Relaxed structures: I4/mmm Pt2Si(101) on I-4 Ti3Ge(110)

8 cells of Pt2Si(101) on 3 of Ti3Ge(110), with [1-2-1] along [1-13]; the film is strained by +0.9% and −2.3% in the plane and +1.2% along its normal. The learned potential PET-MAD placed the film on the substrate, for up to three pairs of terminations. DFT then relaxed up to 6 Å on each side of the interface, with the rest of the substrate held and the rest of the film rigid, and the same atoms of each slab alone.

The interface (24 Ge, 64 Pt, 32 Si and 72 Ti atoms), relaxed in r2SCAN+rVV10:
192
Lattice="7.6936 7.2015 0 -7.6936 7.2015 0 0 0 40.32" pbc="T T F"
Ti -1.23 1.282 7.415
Ti 0.069 3.872 7.355
Ti -3.795 8.483 7.415
Ti 1.334 8.483 7.415
Ti -2.496 11.074 7.355
Ti 2.634 11.074 7.355
Ge 1.364 1.716 7.482
Ge -1.201 8.918 7.482
Ge 3.928 8.918 7.482
Ti -6.43 6.363 7.855
Ti -1.301 6.363 7.855
Ti 3.828 6.363 7.855
Ge -3.882 5.995 8.097
Ge 1.248 5.995 8.097
Ge 6.377 5.995 8.097
Ti -2.323 3.744 8.671
Ti 2.806 3.743 8.671
Ti 0.241 10.945 8.671
Ti -0.198 2.244 9.819
Ti -5.103 7.939 9.764
Ti 0.026 7.939 9.764
Ti 5.155 7.939 9.764
Ti -2.763 9.445 9.819
Ti 2.366 9.445 9.819
Ti -5.31 4.976 10.171
Ti -0.181 4.976 10.171
Ti 4.948 4.976 10.171
Ti -2.523 6.478 10.275
Ti 2.606 6.478 10.275
Ti 0.042 13.679 10.275
Ti -2.372 3.429 11.406
Ti 2.757 3.429 11.406
Ti 0.192 10.631 11.406
Ge 1.157 1.248 11.848
Ge -1.407 8.45 11.848
Ge 3.722 8.45 11.848
Ge -3.725 5.435 12.382
Ge 1.405 5.435 12.382
Ti -3.942 8.037 12.38
Ti 1.187 8.037 12.38
Ti 6.317 8.037 12.38
Ge -1.16 12.637 12.382
Ti -6.317 5.962 12.784
Ti -1.188 5.962 12.784
Ti 3.942 5.962 12.784
Ti -0.038 3.366 12.905
Ti -2.602 10.568 12.905
Ti 2.527 10.568 12.905
Ti -2.602 3.835 14.334
Ti 2.527 3.835 14.334
Ti -0.038 11.037 14.334
Ti -6.317 8.441 14.455
Ti -1.188 8.441 14.455
Ti 3.942 8.441 14.455
Ge -1.16 1.766 14.857
Ti -3.942 6.366 14.859
Ti 1.188 6.366 14.859
Ti 6.317 6.366 14.859
Ge -3.725 8.968 14.857
Ge 1.405 8.968 14.857
Ge -1.414 5.963 15.399
Ge 3.714 6 15.397
Ge 1.188 13.175 15.35
Ti -2.409 11.007 15.736
Ti 0.177 3.776 15.836
Ti 2.744 10.956 15.858
Ti 0.091 0.699 17.02
Ti 2.336 2.308 17.009
Ti -2.499 7.896 17.049
Ti 2.617 7.939 17.018
Ti -0.197 9.503 17.009
Ti 4.942 9.458 17.102
Ti -0.317 12.123 17.129
Ti -2.869 4.957 17.375
Ti 2.309 5.004 17.363
Ti -5.035 6.65 17.388
Ti 0.048 6.667 17.413
Ti 5.194 6.51 17.477
Ti -2.483 10.679 18.317
Ti 0.087 3.473 18.518
Ti 2.771 10.71 18.709
Ge -1.344 1.26 19.046
Ge -3.986 8.624 18.995
Ge 1.175 8.587 19.081
Ge 1.139 12.871 19.097
Ge -1.312 5.608 19.363
Ge 3.896 5.44 19.467
Ti 3.832 7.973 19.619
Ti -6.403 8.131 19.644
Ti -1.449 8.219 19.678
Ti 1.264 6.115 19.789
Ti -0.028 10.748 19.815
Ti -3.941 6.124 19.925
Ti -2.458 3.388 20.136
Ti 2.319 3.508 20.196
Ti 6.404 6.171 20.364
Pt -2.445 10.985 20.874
Pt -0.256 2.088 21.34
Pt -4.135 8.769 21.5
Pt 1.514 12.78 21.538
Pt 3.428 9.288 21.68
Pt -2.15 5.559 21.779
Pt -0.327 9.088 21.849
Pt 1.698 5.517 22.075
Si 5.428 8.038 22.16
Si -4.214 4.391 22.304
Si -0.214 4.229 22.384
Si -6.148 7.871 22.458
Si 1.627 7.942 22.496
Si -0.51 11.571 22.473
Si 3.763 4.508 22.589
Si -2.221 7.843 22.562
Pt 7.223 6.763 23.12
Pt -2.203 3.132 23.232
Pt 1.763 2.99 23.258
Pt -4.209 6.63 23.33
Pt 3.678 6.846 23.308
Pt 1.549 10.454 23.308
Pt -0.293 6.71 23.442
Pt -2.308 10.141 23.483
Pt -4.139 4.3 24.914
Pt -0.268 4.267 24.906
Pt -6.12 7.882 24.93
Pt 5.5 7.993 24.9
Pt -0.348 11.569 24.939
Pt 3.52 4.342 24.98
Pt -2.262 7.827 25.03
Pt 1.634 7.968 24.953
Si -0.349 13.883 25.733
Si -2.225 3.086 25.76
Si 1.619 3.055 25.773
Si -4.197 6.648 25.796
Si -0.27 6.665 25.825
Si 3.568 6.708 25.773
Si 1.599 10.305 25.762
Si -2.228 10.287 25.853
Pt -0.311 1.833 26.616
Pt -2.234 5.433 26.616
Pt 1.612 5.433 26.616
Pt 5.459 5.433 26.616
Pt -4.158 9.034 26.616
Pt -0.311 9.034 26.616
Pt 3.536 9.034 26.616
Pt 1.612 12.635 26.616
Pt -2.234 2.952 28.26
Pt 1.613 2.952 28.26
Pt -4.158 6.553 28.26
Pt -0.311 6.553 28.26
Pt 3.536 6.553 28.26
Pt -2.234 10.154 28.26
Pt 1.613 10.154 28.26
Pt -0.311 13.754 28.26
Si -0.312 1.706 29.079
Si -2.235 5.307 29.079
Si 1.612 5.306 29.079
Si 5.459 5.307 29.079
Si -4.158 8.907 29.079
Si -0.312 8.907 29.079
Si 3.535 8.907 29.079
Si 1.612 12.508 29.079
Pt -4.159 4.059 29.931
Pt -0.312 4.059 29.931
Pt 3.535 4.059 29.931
Pt -6.082 7.66 29.931
Pt -2.235 7.66 29.931
Pt 1.612 7.66 29.931
Pt 5.458 7.66 29.931
Pt -0.312 11.26 29.931
Pt -0.313 1.681 31.509
Pt -2.236 5.282 31.509
Pt 1.611 5.282 31.509
Pt 5.457 5.282 31.509
Pt -4.16 8.883 31.509
Pt -0.313 8.883 31.509
Pt 3.534 8.883 31.509
Pt 1.61 12.483 31.509
Si -4.16 4.127 32.473
Si -0.313 4.127 32.473
Si 3.534 4.127 32.473
Si -6.083 7.728 32.473
Si -2.236 7.728 32.473
Si 1.61 7.728 32.473
Si 5.457 7.728 32.473
Si -0.313 11.329 32.473
Pt -2.238 2.893 32.996
Pt 1.609 2.893 32.996
Pt -4.161 6.493 32.996
Pt -0.314 6.493 32.996
Pt 3.533 6.493 32.996
Pt -2.238 10.094 32.996
Pt 1.609 10.094 32.996
Pt -0.314 13.695 32.996

The strained slab of I4/mmm Pt2Si(101) alone (64 Pt and 32 Si atoms), relaxed in r2SCAN+rVV10:
96
Lattice="7.6936 7.2015 0 -7.6936 7.2015 0 0 0 25.6" pbc="T T F"
Pt -0.304 1.841 7.234
Pt -2.228 5.442 7.234
Pt 1.619 5.442 7.234
Pt 5.466 5.442 7.234
Pt -4.151 9.042 7.234
Pt -0.304 9.042 7.234
Pt 3.542 9.042 7.234
Pt 1.619 12.643 7.234
Si -4.152 4.209 7.785
Si -0.305 4.209 7.785
Si 3.542 4.209 7.785
Si -6.075 7.81 7.785
Si -2.228 7.81 7.785
Si 1.619 7.81 7.785
Si 5.466 7.81 7.785
Si -0.305 11.411 7.785
Pt -2.228 3.046 8.715
Pt 1.619 3.046 8.715
Pt -4.151 6.647 8.715
Pt -0.304 6.647 8.715
Pt 3.542 6.647 8.715
Pt -2.228 10.247 8.715
Pt 1.619 10.247 8.715
Pt -0.304 13.848 8.716
Pt -4.151 4.285 10.306
Pt -0.304 4.285 10.306
Pt 3.542 4.285 10.306
Pt -6.074 7.886 10.306
Pt -2.228 7.886 10.306
Pt 1.619 7.886 10.306
Pt 5.466 7.886 10.306
Pt -0.304 11.486 10.306
Si -2.228 3.055 11.161
Si 1.619 3.055 11.161
Si -4.151 6.656 11.161
Si -0.304 6.656 11.161
Si 3.543 6.655 11.161
Si -2.228 10.256 11.161
Si 1.619 10.256 11.161
Si -0.304 13.857 11.161
Pt -0.304 1.814 11.98
Pt -2.228 5.415 11.98
Pt 1.619 5.415 11.98
Pt 5.466 5.415 11.98
Pt -4.151 9.016 11.98
Pt -0.304 9.016 11.98
Pt 3.543 9.016 11.98
Pt 1.619 12.616 11.98
Pt -2.227 2.934 13.624
Pt 1.619 2.934 13.624
Pt -4.151 6.535 13.624
Pt -0.304 6.535 13.624
Pt 3.543 6.535 13.624
Pt -2.227 10.135 13.624
Pt 1.619 10.135 13.624
Pt -0.304 13.736 13.624
Si -0.305 1.687 14.442
Si -2.228 5.288 14.442
Si 1.619 5.288 14.442
Si 5.465 5.288 14.442
Si -4.152 8.889 14.442
Si -0.305 8.889 14.442
Si 3.542 8.889 14.442
Si 1.619 12.49 14.442
Pt -4.152 4.041 15.295
Pt -0.305 4.041 15.295
Pt 3.542 4.04 15.295
Pt -6.075 7.641 15.295
Pt -2.228 7.641 15.295
Pt 1.619 7.641 15.295
Pt 5.465 7.641 15.295
Pt -0.305 11.242 15.295
Pt -0.306 1.663 16.873
Pt -2.229 5.264 16.873
Pt 1.617 5.264 16.873
Pt 5.464 5.264 16.873
Pt -4.153 8.864 16.873
Pt -0.306 8.864 16.873
Pt 3.541 8.864 16.873
Pt 1.617 12.465 16.873
Si -4.153 4.109 17.836
Si -0.306 4.109 17.836
Si 3.541 4.109 17.836
Si -6.076 7.71 17.836
Si -2.23 7.71 17.836
Si 1.617 7.71 17.836
Si 5.464 7.71 17.836
Si -0.306 11.31 17.836
Pt -2.231 2.874 18.36
Pt 1.616 2.874 18.36
Pt -4.154 6.475 18.36
Pt -0.307 6.475 18.36
Pt 3.539 6.475 18.36
Pt -2.231 10.076 18.36
Pt 1.616 10.076 18.36
Pt -0.307 13.676 18.36
